Relaxed structures from a DFT study of interstitial O at the coincidence interface of B20 CoSi(001) with bcc Ta(110)

They can include metastable forms and reference structures, such as a clean host or a free molecule. Learned potentials proposed many of the starting structures, and made any amorphous part.

A periodic cell (Co72OSi72Ta60), relaxed in r2SCAN with the first 39 atoms held:
205
Lattice="8.7644 0 0 -4.3822 13.1466 0 -0.8282 -0.6811 22.8936" pbc="T T T"
Ta 6.814 1.23 19.333
Ta 3.39 11.872 19.344
Ta 4.036 1.223 19.433
Ta 3.067 3.836 19.439
Ta -1.591 9.248 19.395
Ta 0.177 3.867 19.543
Ta 2.211 6.533 19.49
Ta -0.606 6.578 19.518
Ta 4.35 9.303 19.473
Ta -2.513 11.923 19.539
Ta 1.364 9.167 19.638
Ta 0.454 11.748 19.551
Ta 1.081 1.313 19.651
Ta 6.048 3.891 19.733
Ta 5.11 6.6 19.804
Co 3.717 -0.098 21.542
Co -0.499 -0.012 21.451
Si -1.279 2.252 21.52
Si 2.817 10.682 21.502
Si -1.36 10.786 21.539
Si 2.891 2.192 21.569
Co 3.928 4.419 21.622
Co 3.657 8.494 21.63
Co -0.564 8.584 21.593
Co -0.596 4.449 21.699
Si 6.008 -0.083 21.807
Si -1.608 6.481 21.771
Si 2.978 6.429 21.852
Si -2.849 8.643 21.866
Si 1.578 -0.127 22.225
Co 5.139 2.089 22.169
Si 1.641 4.307 22.166
Co -3.723 10.828 22.197
Co 0.769 2.182 22.435
Si 5.997 4.259 22.443
Co 0.708 6.452 22.447
Si 1.542 8.58 22.363
Co 0.722 10.879 22.38
Co 5.092 6.525 22.614
Co 8.109 1.852 0.707
Co -0.679 10.578 0.744
Si -4.16 12.858 0.733
Co 3.764 1.868 0.765
Co 3.747 10.611 0.786
Si 0.236 12.844 0.822
Si 0.242 4.091 0.91
Si 4.657 4.057 0.858
Co 3.738 6.16 0.94
Si 0.208 8.456 0.902
Co -0.649 6.241 0.953
Si 4.611 8.471 0.975
Si 5.999 1.869 1.549
Si 1.602 1.884 1.618
Si -2.792 10.649 1.573
Si 1.585 10.66 1.63
Co -1.926 12.789 1.642
Co 6.846 4.008 1.745
Si 1.595 6.249 1.711
Co 2.494 12.793 1.683
Co 2.498 4.01 1.755
Si 5.982 6.259 1.78
Co -1.897 8.412 1.812
Co 2.454 8.402 1.758
Co 0.283 0.574 2.93
Co 4.669 0.577 2.945
Si -0.584 2.693 3.03
Si 3.808 2.698 3.045
Co 0.279 9.35 3.007
Co 4.664 9.354 3.027
Si -0.603 11.485 2.987
Si 3.796 11.494 3.003
Co 0.287 4.93 3.055
Co 4.669 4.916 3.051
Si -0.589 7.092 3.123
Si 3.782 7.081 3.105
Si 2.429 0.531 3.809
Si 6.814 0.536 3.813
Co 5.94 2.75 3.913
Co 1.552 2.752 3.911
Si 2.432 4.879 3.904
Si 6.814 4.874 3.912
Si -1.968 9.289 3.876
Si 2.412 9.283 3.861
Co -2.832 11.543 3.863
Co 1.541 11.539 3.867
Co 1.555 7.121 3.954
Co 5.926 7.121 3.969
Co -0.635 10.619 5.141
Co 3.739 10.618 5.139
Co -0.632 1.848 5.19
Co 3.743 1.843 5.19
Co -0.64 6.201 5.237
Co 3.744 6.201 5.238
Si 0.228 8.451 5.24
Si 4.607 8.456 5.239
Si -4.144 12.864 5.193
Si 0.241 12.87 5.192
Si 0.243 4.066 5.288
Si 4.621 4.061 5.291
Si -2.782 10.653 5.978
Si 1.601 10.651 5.991
Co -1.906 12.829 6.047
Co 2.481 12.811 6.042
Si 1.608 1.902 6.066
Si 5.993 1.895 6.056
Si 1.607 6.253 6.101
Si 5.985 6.253 6.114
Co -1.905 8.378 6.097
Co 2.478 8.399 6.085
Co 2.475 4.016 6.168
Co 6.862 4.029 6.158
Co 0.292 0.577 7.349
Co 0.298 9.322 7.332
Co 4.675 9.349 7.319
Si -0.576 11.5 7.322
Co 4.653 0.588 7.361
Co 4.683 4.947 7.439
Co 0.291 4.953 7.441
Si 3.778 11.463 7.379
Si -0.564 2.733 7.496
Si 3.775 2.708 7.525
Si -0.601 7.061 7.521
Si 3.82 7.114 7.48
Co -2.832 11.521 8.132
Si 2.442 0.529 8.228
Si 6.817 0.514 8.186
Si -1.961 9.259 8.167
Si 2.459 9.286 8.178
Co 1.561 11.535 8.156
Co 5.936 2.73 8.303
Si -1.927 4.905 8.328
Si 2.418 4.894 8.326
Co 1.566 7.129 8.307
Co 1.545 2.759 8.399
Co 5.932 7.167 8.372
Co -0.638 10.607 9.389
Co -0.623 1.763 9.593
Co 3.774 6.229 9.613
Co 3.753 10.543 9.577
Si -4.146 12.75 9.572
Co 3.734 1.785 9.732
Si 0.225 8.448 9.656
Si 0.248 12.812 9.67
Si 4.62 4.027 9.763
Co -0.596 6.159 9.806
Si 0.281 4.004 10.135
Si -2.764 10.579 10.146
Si 4.636 8.441 10.193
Si 1.443 10.587 10.187
Co -1.951 12.612 10.306
Co 2.486 12.661 10.342
Si 6.03 1.739 10.381
Co 2.366 8.528 10.357
Si 1.514 1.632 10.465
Co 2.541 4.027 10.543
Co 6.756 3.957 10.453
Si 5.938 6.225 10.463
Si 1.719 6.332 10.485
Co -1.846 8.509 10.452
Ta -0.827 10.297 12.211
Ta 0.127 -0.037 12.279
Ta 4.144 5.271 12.349
Ta -0.783 2.574 12.395
Ta 0.307 7.798 12.362
Ta 3.067 0.096 12.5
Ta 6.082 0.24 12.527
Ta 4.971 2.771 12.48
Ta 3.192 7.796 12.525
Ta -3.622 10.342 12.469
Ta 2.322 10.511 12.51
Ta -1.64 5.193 12.578
Ta 1.145 5.188 12.648
Ta -2.679 7.758 12.644
Ta 2.134 2.702 12.657
O 0.403 11.861 12.659
Ta 1.079 1.281 14.802
Ta 1.307 9.142 14.805
Ta -1.59 9.186 14.818
Ta 4.222 9.18 14.845
Ta -2.483 11.806 14.768
Ta 0.436 11.771 14.767
Ta 3.388 11.841 14.777
Ta 4.015 1.334 14.86
Ta 6.945 1.359 14.864
Ta 0.167 3.92 14.91
Ta 6.028 3.95 14.908
Ta 3.147 3.975 14.913
Ta 5.11 6.532 14.912
Ta -0.697 6.569 14.885
Ta 2.197 6.556 14.921
Ta 2.957 -0.054 17.128
Ta 0.068 0.002 17.111
Ta 5.842 -0.036 17.099
Ta -3.464 10.508 17.133
Ta -0.557 10.503 17.123
Ta 2.341 10.482 17.146
Ta -0.849 2.605 17.161
Ta 2.067 2.579 17.182
Ta 5.013 2.649 17.222
Ta 1.192 5.253 17.203
Ta -2.623 7.841 17.217
Ta 0.315 7.897 17.205
Ta 3.237 7.884 17.208
Ta -1.719 5.225 17.272
Ta 4.152 5.289 17.274

A periodic cell (Co72OSi72Ta60), relaxed in r2SCAN with the first 39 atoms held:
205
Lattice="8.7644 0 0 -4.3822 13.1466 0 -0.8282 -0.6811 22.8936" pbc="T T T"
Ta 6.814 1.23 19.333
Ta 3.39 11.872 19.344
Ta 4.036 1.223 19.433
Ta 3.067 3.836 19.439
Ta -1.591 9.248 19.395
Ta 0.177 3.867 19.543
Ta 2.211 6.533 19.49
Ta -0.606 6.578 19.518
Ta 4.35 9.303 19.473
Ta -2.513 11.923 19.539
Ta 1.364 9.167 19.638
Ta 0.454 11.748 19.551
Ta 1.081 1.313 19.651
Ta 6.048 3.891 19.733
Ta 5.11 6.6 19.804
Co 3.717 -0.098 21.542
Co -0.499 -0.012 21.451
Si -1.279 2.252 21.52
Si 2.817 10.682 21.502
Si -1.36 10.786 21.539
Si 2.891 2.192 21.569
Co 3.928 4.419 21.622
Co 3.657 8.494 21.63
Co -0.564 8.584 21.593
Co -0.596 4.449 21.699
Si 6.008 -0.083 21.807
Si -1.608 6.481 21.771
Si 2.978 6.429 21.852
Si -2.849 8.643 21.866
Si 1.578 -0.127 22.225
Co 5.139 2.089 22.169
Si 1.641 4.307 22.166
Co -3.723 10.828 22.197
Co 0.769 2.182 22.435
Si 5.997 4.259 22.443
Co 0.708 6.452 22.447
Si 1.542 8.58 22.363
Co 0.722 10.879 22.38
Co 5.092 6.525 22.614
Co 8.107 1.862 0.706
Co -0.681 10.585 0.745
Si -4.163 12.865 0.731
Co 3.761 1.877 0.764
Co 3.744 10.618 0.787
Si 0.235 12.851 0.82
Si 0.242 4.103 0.908
Si 4.655 4.07 0.857
Co 3.734 6.174 0.943
Si 0.206 8.466 0.903
Co -0.652 6.253 0.955
Si 4.61 8.48 0.977
Si 5.997 1.885 1.546
Si 1.6 1.899 1.616
Si -2.796 10.662 1.575
Si 1.583 10.672 1.632
Co -1.929 12.802 1.64
Co 6.843 4.029 1.745
Si 1.592 6.27 1.714
Co 2.49 12.806 1.679
Co 2.494 4.03 1.75
Si 5.98 6.28 1.783
Co -1.902 8.431 1.814
Co 2.45 8.421 1.762
Co 0.276 0.592 2.923
Co 4.664 0.596 2.939
Si -0.588 2.716 3.02
Si 3.805 2.722 3.034
Co 4.664 4.944 3.047
Co 0.274 9.372 3.01
Co 4.658 9.375 3.031
Si -0.608 11.502 2.989
Si 3.789 11.511 3.005
Co 0.281 4.958 3.051
Si -0.592 7.12 3.126
Si 3.778 7.109 3.109
Si 2.421 0.556 3.799
Si 6.808 0.559 3.806
Co 1.544 2.785 3.896
Co 5.934 2.782 3.9
Si 2.428 4.917 3.898
Si 6.811 4.911 3.908
Si -1.974 9.317 3.883
Si 2.407 9.311 3.871
Co -2.839 11.564 3.865
Co 1.537 11.56 3.87
Co 1.549 7.158 3.96
Co 5.921 7.159 3.974
Co -0.642 10.647 5.148
Co 3.732 10.647 5.15
Co -0.641 1.883 5.174
Co 3.734 1.881 5.173
Co -0.648 6.246 5.244
Co 3.735 6.247 5.243
Si -4.158 12.889 5.182
Si 0.232 12.897 5.178
Si 0.237 4.112 5.279
Si 4.617 4.108 5.276
Si 0.221 8.487 5.257
Si 4.601 8.494 5.258
Si 1.594 1.949 6.037
Si 5.99 1.937 6.03
Si -2.79 10.688 5.994
Si 1.594 10.688 6.008
Co 2.471 12.836 6.04
Co -1.916 12.859 6.026
Co 2.463 4.075 6.146
Co 6.852 4.08 6.145
Si 1.601 6.307 6.111
Si 5.981 6.308 6.12
Co -1.913 8.429 6.124
Co 2.47 8.448 6.113
Co 0.269 0.619 7.319
Co 4.659 0.63 7.322
Si -0.587 11.541 7.327
Co 0.279 5.01 7.439
Co 4.678 5.002 7.427
Co 0.295 9.372 7.353
Co 4.658 9.397 7.35
Si 3.765 11.5 7.404
Si -0.581 2.782 7.461
Si 3.784 2.771 7.456
Si -0.607 7.121 7.541
Si 3.811 7.168 7.501
Si 2.423 0.61 8.139
Co -2.839 11.57 8.146
Si 6.805 0.562 8.167
Si -1.988 9.324 8.214
Si 2.449 9.351 8.228
Co 1.546 11.587 8.196
Co 1.525 2.829 8.338
Co 5.932 2.784 8.27
Si 2.415 4.943 8.319
Si -1.936 4.959 8.322
Co 1.558 7.181 8.332
Co 5.925 7.223 8.396
Co -0.652 10.671 9.4
Si -4.146 12.841 9.523
Co -0.632 1.828 9.554
Co 3.739 1.86 9.55
Co 3.771 6.261 9.628
Si 4.619 -0.26 9.665
Si 4.614 4.066 9.737
Si 0.221 8.517 9.694
Co 3.772 10.616 9.654
Co -0.605 6.214 9.82
Si 0.267 4.064 10.058
Si 4.649 8.516 10.214
Co -1.95 12.798 10.223
Si 6.025 1.754 10.346
Si -2.72 10.728 10.261
Si 1.413 10.699 10.277
Co 2.493 12.729 10.347
Si 1.485 1.75 10.414
Co 6.756 3.977 10.432
Co 2.353 8.587 10.39
Co 2.528 4.01 10.526
Si 5.931 6.251 10.473
Si 1.726 6.364 10.499
Co -1.842 8.588 10.498
Ta -0.025 -0.191 12.245
Ta -0.549 10.33 12.237
Ta -0.713 2.513 12.341
Ta 4.14 5.238 12.338
Ta 0.337 7.746 12.395
Ta 2.768 -0.352 12.495
Ta 5.762 0.018 12.475
Ta 5.181 2.849 12.462
Ta 3.246 7.741 12.529
Ta -3.547 10.239 12.546
Ta 2.44 10.422 12.515
Ta 1.189 5.133 12.634
Ta -1.598 5.169 12.56
O 3.953 1.253 12.733
Ta 2.205 2.561 12.702
Ta -2.615 7.71 12.653
Ta 1.035 1.203 14.799
Ta 6.923 1.274 14.768
Ta -1.527 9.126 14.838
Ta 1.358 9.102 14.809
Ta -2.489 11.697 14.836
Ta 0.455 11.694 14.782
Ta 3.366 11.783 14.774
Ta 4.019 1.238 14.859
Ta 0.212 3.85 14.873
Ta 3.158 3.925 14.921
Ta 6.075 3.908 14.906
Ta -0.664 6.507 14.898
Ta 2.225 6.51 14.918
Ta 5.137 6.477 14.907
Ta 4.257 9.12 14.879
Ta 2.948 -0.081 17.149
Ta 5.837 -0.052 17.079
Ta 0.053 -0.024 17.106
Ta -0.846 2.574 17.14
Ta -0.526 10.485 17.123
Ta 2.359 10.455 17.149
Ta 2.073 2.538 17.184
Ta 5.022 2.624 17.223
Ta 1.205 5.22 17.195
Ta -2.605 7.805 17.212
Ta 0.334 7.871 17.206
Ta 3.25 7.851 17.223
Ta -3.45 10.481 17.154
Ta -1.7 5.191 17.275
Ta 4.166 5.261 17.275

A periodic cell (Co72OSi72Ta60), relaxed in r2SCAN with the first 39 atoms held:
205
Lattice="8.7644 0 0 -4.3822 13.1466 0 -0.8282 -0.6811 22.8936" pbc="T T T"
Ta 6.814 1.23 19.333
Ta 3.39 11.872 19.344
Ta 4.036 1.223 19.433
Ta 3.067 3.836 19.439
Ta -1.591 9.248 19.395
Ta 0.177 3.867 19.543
Ta 2.211 6.533 19.49
Ta -0.606 6.578 19.518
Ta 4.35 9.303 19.473
Ta -2.513 11.923 19.539
Ta 1.364 9.167 19.638
Ta 0.454 11.748 19.551
Ta 1.081 1.313 19.651
Ta 6.048 3.891 19.733
Ta 5.11 6.6 19.804
Co 3.717 -0.098 21.542
Co -0.499 -0.012 21.451
Si -1.279 2.252 21.52
Si 2.817 10.682 21.502
Si -1.36 10.786 21.539
Si 2.891 2.192 21.569
Co 3.928 4.419 21.622
Co 3.657 8.494 21.63
Co -0.564 8.584 21.593
Co -0.596 4.449 21.699
Si 6.008 -0.083 21.807
Si -1.608 6.481 21.771
Si 2.978 6.429 21.852
Si -2.849 8.643 21.866
Si 1.578 -0.127 22.225
Co 5.139 2.089 22.169
Si 1.641 4.307 22.166
Co -3.723 10.828 22.197
Co 0.769 2.182 22.435
Si 5.997 4.259 22.443
Co 0.708 6.452 22.447
Si 1.542 8.58 22.363
Co 0.722 10.879 22.38
Co 5.092 6.525 22.614
Co 8.107 1.859 0.706
Co -0.681 10.584 0.745
Si -4.163 12.863 0.732
Co 3.761 1.875 0.764
Co 3.744 10.617 0.787
Si 0.235 12.849 0.82
Si 0.241 4.099 0.909
Si 4.654 4.066 0.857
Co 3.734 6.17 0.942
Si 0.206 8.463 0.903
Co -0.652 6.249 0.955
Si 4.609 8.478 0.976
Si 5.997 1.881 1.547
Si 1.6 1.894 1.616
Si -2.795 10.659 1.574
Si 1.583 10.669 1.632
Co -1.929 12.799 1.64
Co 6.843 4.023 1.745
Si 1.592 6.264 1.713
Co 2.49 12.803 1.68
Co 2.494 4.024 1.752
Si 5.98 6.274 1.782
Co -1.901 8.426 1.813
Co 2.45 8.416 1.761
Co 0.277 0.587 2.926
Co 4.665 0.591 2.941
Si -0.589 2.71 3.023
Si 3.804 2.715 3.037
Co 4.663 4.936 3.048
Co 0.274 9.367 3.008
Co 4.658 9.37 3.029
Si -0.607 11.499 2.988
Si 3.79 11.507 3.004
Co 0.281 4.95 3.053
Si -0.593 7.112 3.124
Si 3.778 7.101 3.108
Si 2.423 0.548 3.802
Si 6.808 0.553 3.808
Co 1.545 2.774 3.901
Co 5.934 2.773 3.904
Si 2.428 4.905 3.9
Si 6.808 4.901 3.909
Si -1.973 9.311 3.878
Si 2.407 9.305 3.867
Co -2.838 11.559 3.863
Co 1.537 11.557 3.87
Co 1.549 7.147 3.957
Co 5.921 7.148 3.972
Co -0.639 10.643 5.146
Co 3.731 10.641 5.147
Co -0.643 1.873 5.179
Co 3.737 1.869 5.177
Co -0.646 6.231 5.243
Co 3.737 6.234 5.242
Si 0.224 8.48 5.247
Si -4.154 12.882 5.186
Si 0.234 12.893 5.187
Si 0.238 4.098 5.279
Si 4.613 4.092 5.283
Si 4.6 8.484 5.25
Si 1.604 1.93 6.044
Si 5.981 1.925 6.039
Si -2.788 10.678 5.983
Si 1.596 10.686 6.008
Co 2.471 12.833 6.046
Co -1.912 12.852 6.036
Co 6.848 4.067 6.146
Si 1.603 6.29 6.104
Si 5.974 6.291 6.119
Co -1.915 8.416 6.106
Co 2.473 8.438 6.104
Co 2.468 4.055 6.151
Co 0.276 0.612 7.326
Co 4.653 0.622 7.346
Co 0.299 9.364 7.339
Co 4.658 9.384 7.338
Si -0.576 11.539 7.326
Co 0.278 4.986 7.445
Co 4.667 4.981 7.437
Si 3.763 11.492 7.396
Si 3.768 2.737 7.498
Si -0.582 2.765 7.453
Si -0.608 7.114 7.512
Si 3.809 7.153 7.504
Co -2.843 11.545 8.127
Si 2.438 0.565 8.195
Si 6.807 0.561 8.172
Si -1.977 9.301 8.185
Si 2.449 9.351 8.209
Co 1.547 11.597 8.207
Co 1.554 2.776 8.334
Co 5.908 2.771 8.289
Si -1.961 4.938 8.319
Si 2.425 4.929 8.316
Co 1.566 7.179 8.303
Co 5.915 7.207 8.391
Co -0.643 10.653 9.384
Co -0.631 1.837 9.547
Si -4.135 12.832 9.516
Co 3.763 6.252 9.646
Co 3.759 10.611 9.634
Co 3.723 1.814 9.703
Co -0.634 6.246 9.729
Si 0.229 8.52 9.663
Si 4.587 4.046 9.795
Si 0.249 4.1 9.798
Si 0.223 12.83 9.793
Si 4.654 8.492 10.195
Si -2.748 10.65 10.193
Co -1.992 12.689 10.248
Si 5.979 1.738 10.328
Si 1.431 10.686 10.28
Co 6.766 3.957 10.441
Co 2.369 8.578 10.361
Co 2.54 12.762 10.353
Si 1.488 1.72 10.456
Co 2.454 4.068 10.549
Si 5.954 6.235 10.489
Si 1.66 6.379 10.452
Co -1.835 8.573 10.47
Ta -0.582 10.493 12.204
Ta 0.12 -0.24 12.259
Ta -1.026 2.226 12.294
Ta 2.988 0.071 12.45
Ta 4.238 5.22 12.379
Ta 0.34 7.852 12.366
Ta 5.807 -0.05 12.475
Ta 4.902 2.674 12.459
Ta 3.287 7.747 12.495
Ta -3.497 10.26 12.534
Ta 2.47 10.406 12.508
Ta -1.566 5.13 12.583
Ta -2.566 7.729 12.64
Ta 2.065 2.668 12.73
Ta 1.406 5.373 12.73
O 0.157 3.785 12.764
Ta 1.036 1.192 14.829
Ta 3.978 1.249 14.814
Ta 6.867 1.238 14.807
Ta 1.376 9.139 14.806
Ta -1.507 9.179 14.812
Ta 0.455 11.727 14.762
Ta -2.447 11.763 14.772
Ta 3.405 11.776 14.773
Ta 0.15 3.849 14.909
Ta 3.154 3.925 14.926
Ta 6.015 3.878 14.882
Ta -0.652 6.546 14.895
Ta 5.192 6.495 14.915
Ta 4.293 9.145 14.866
Ta 2.283 6.571 14.983
Ta 2.95 -0.067 17.121
Ta 5.835 -0.062 17.084
Ta 0.055 -0.027 17.11
Ta -3.436 10.492 17.144
Ta -0.524 10.504 17.115
Ta 2.368 10.464 17.146
Ta -0.866 2.564 17.162
Ta 2.049 2.554 17.194
Ta 4.998 2.61 17.205
Ta 1.199 5.23 17.218
Ta -2.592 7.822 17.21
Ta 0.34 7.89 17.207
Ta 3.269 7.865 17.22
Ta -1.699 5.188 17.276
Ta 4.173 5.262 17.274

A periodic cell (Co72OSi72Ta60), relaxed in r2SCAN with the first 39 atoms held:
205
Lattice="8.7644 0 0 -4.3822 13.1466 0 -0.8282 -0.6811 22.8936" pbc="T T T"
Ta 6.814 1.23 19.333
Ta 3.39 11.872 19.344
Ta 4.036 1.223 19.433
Ta 3.067 3.836 19.439
Ta -1.591 9.248 19.395
Ta 0.177 3.867 19.543
Ta 2.211 6.533 19.49
Ta -0.606 6.578 19.518
Ta 4.35 9.303 19.473
Ta -2.513 11.923 19.539
Ta 1.364 9.167 19.638
Ta 0.454 11.748 19.551
Ta 1.081 1.313 19.651
Ta 6.048 3.891 19.733
Ta 5.11 6.6 19.804
Co 3.717 -0.098 21.542
Co -0.499 -0.012 21.451
Si -1.279 2.252 21.52
Si 2.817 10.682 21.502
Si -1.36 10.786 21.539
Si 2.891 2.192 21.569
Co 3.928 4.419 21.622
Co 3.657 8.494 21.63
Co -0.564 8.584 21.593
Co -0.596 4.449 21.699
Si 6.008 -0.083 21.807
Si -1.608 6.481 21.771
Si 2.978 6.429 21.852
Si -2.849 8.643 21.866
Si 1.578 -0.127 22.225
Co 5.139 2.089 22.169
Si 1.641 4.307 22.166
Co -3.723 10.828 22.197
Co 0.769 2.182 22.435
Si 5.997 4.259 22.443
Co 0.708 6.452 22.447
Si 1.542 8.58 22.363
Co 0.722 10.879 22.38
Co 5.092 6.525 22.614
Co 8.106 1.856 0.707
Co -0.683 10.581 0.746
Si -4.164 12.86 0.734
Co 3.76 1.872 0.765
Co 3.743 10.614 0.788
Si 0.233 12.846 0.822
Si 0.24 4.095 0.91
Si 4.654 4.062 0.858
Co 3.734 6.166 0.942
Si 0.205 8.461 0.903
Co -0.653 6.246 0.955
Si 4.608 8.475 0.976
Si 5.996 1.876 1.549
Si 1.598 1.89 1.618
Si -2.796 10.655 1.575
Si 1.581 10.665 1.633
Co -1.93 12.795 1.642
Co 6.842 4.016 1.747
Si 1.591 6.258 1.714
Co 2.488 12.798 1.683
Co 2.494 4.018 1.754
Si 5.978 6.268 1.782
Co -1.903 8.42 1.814
Co 2.449 8.41 1.761
Co 0.274 0.581 2.929
Co 4.664 0.586 2.944
Si -0.591 2.702 3.028
Si 3.803 2.709 3.043
Co 0.272 9.359 3.009
Co 4.657 9.363 3.031
Si -0.609 11.493 2.99
Si 3.787 11.5 3.006
Co 0.281 4.942 3.055
Co 4.663 4.928 3.052
Si -0.594 7.104 3.125
Si 3.776 7.092 3.109
Si 2.421 0.543 3.805
Si 6.806 0.545 3.814
Co 1.543 2.767 3.905
Co 5.933 2.763 3.913
Si 2.426 4.894 3.904
Si 6.808 4.888 3.913
Si -1.974 9.3 3.88
Si 2.403 9.295 3.868
Co 1.534 11.549 3.874
Co -2.841 11.552 3.864
Co 1.548 7.137 3.959
Co 5.919 7.137 3.974
Co -0.642 10.632 5.146
Co 3.723 10.629 5.147
Co -0.646 1.863 5.188
Co 3.732 1.861 5.184
Co -0.65 6.22 5.239
Co 3.735 6.22 5.243
Si 0.219 8.466 5.25
Si 4.597 8.471 5.249
Si -4.159 12.872 5.191
Si 0.232 12.885 5.192
Si 0.234 4.085 5.286
Si 4.614 4.08 5.291
Si -2.792 10.661 5.975
Si 1.587 10.672 6.013
Co -1.914 12.846 6.032
Si 1.595 1.927 6.054
Si 5.984 1.914 6.054
Si 1.599 6.276 6.105
Si 5.978 6.272 6.12
Co -1.914 8.395 6.108
Co 2.467 8.421 6.104
Co 2.464 12.82 6.054
Co 2.467 4.04 6.165
Co 6.85 4.048 6.159
Co 0.273 0.6 7.33
Co 4.651 0.614 7.35
Co 0.287 9.345 7.345
Co 4.655 9.367 7.334
Si -0.583 11.529 7.332
Co 0.276 4.979 7.433
Co 4.676 4.971 7.443
Si 3.748 11.474 7.396
Si 3.771 2.734 7.517
Si -0.576 2.758 7.489
Si -0.614 7.078 7.536
Si 3.81 7.136 7.491
Co -2.849 11.53 8.097
Si 6.797 0.533 8.197
Si 2.435 0.583 8.167
Si -1.976 9.282 8.181
Si 2.433 9.319 8.207
Co 1.529 11.574 8.22
Co 5.92 2.739 8.307
Si -1.93 4.916 8.341
Si 2.406 4.922 8.325
Co 1.551 7.148 8.317
Co 1.534 2.797 8.382
Co 5.929 7.185 8.391
Co -0.66 10.635 9.392
Si -4.137 12.789 9.515
Co -0.629 1.794 9.571
Co 3.773 6.253 9.624
Co 3.727 10.566 9.608
Co 3.741 1.805 9.715
Si 0.215 8.481 9.662
Si 4.606 4.042 9.752
Co -0.61 6.171 9.858
Si 0.258 12.821 9.859
Si -2.786 10.631 10.141
Si 0.261 3.999 10.217
Si 4.641 8.452 10.166
Co -1.964 12.701 10.155
Si 1.398 10.628 10.288
Si 1.499 1.667 10.43
Si 6.039 1.722 10.407
Co 2.353 8.547 10.367
Co 2.556 12.696 10.375
Co 6.73 3.936 10.455
Co 2.53 4.057 10.531
Si 5.927 6.213 10.471
Si 1.716 6.356 10.488
Co -1.839 8.558 10.479
Ta 0.148 -0.187 12.242
Ta -0.644 10.514 12.233
Ta 3.142 0.277 12.335
Ta -0.796 2.492 12.395
Ta 4.149 5.227 12.357
Ta 0.327 7.832 12.367
Ta 5.893 0.007 12.504
Ta 4.977 2.73 12.495
Ta 3.231 7.745 12.522
Ta -3.632 10.117 12.452
Ta 2.404 10.445 12.528
Ta 2.091 2.727 12.639
Ta -1.629 5.134 12.573
Ta -2.591 7.69 12.64
Ta 1.139 5.216 12.65
O -2.411 11.783 12.745
Ta 1.078 1.281 14.807
Ta 4.021 1.289 14.823
Ta 6.926 1.289 14.805
Ta 1.337 9.13 14.801
Ta -1.547 9.152 14.834
Ta -2.448 11.779 14.78
Ta 0.481 11.761 14.774
Ta 3.401 11.786 14.783
Ta 0.165 3.888 14.9
Ta 3.152 3.942 14.908
Ta 6.037 3.904 14.907
Ta -0.68 6.532 14.886
Ta 2.211 6.537 14.928
Ta 5.134 6.493 14.909
Ta 4.26 9.13 14.868
Ta 0.084 -0.024 17.106
Ta 2.97 -0.038 17.139
Ta 5.855 -0.044 17.08
Ta -0.843 2.578 17.148
Ta -0.546 10.515 17.112
Ta 2.072 2.57 17.179
Ta 5.017 2.628 17.215
Ta 1.196 5.238 17.203
Ta -2.611 7.816 17.216
Ta 0.327 7.892 17.199
Ta 3.247 7.86 17.221
Ta -3.454 10.479 17.162
Ta 2.358 10.46 17.153
Ta -1.71 5.197 17.275
Ta 4.16 5.268 17.27
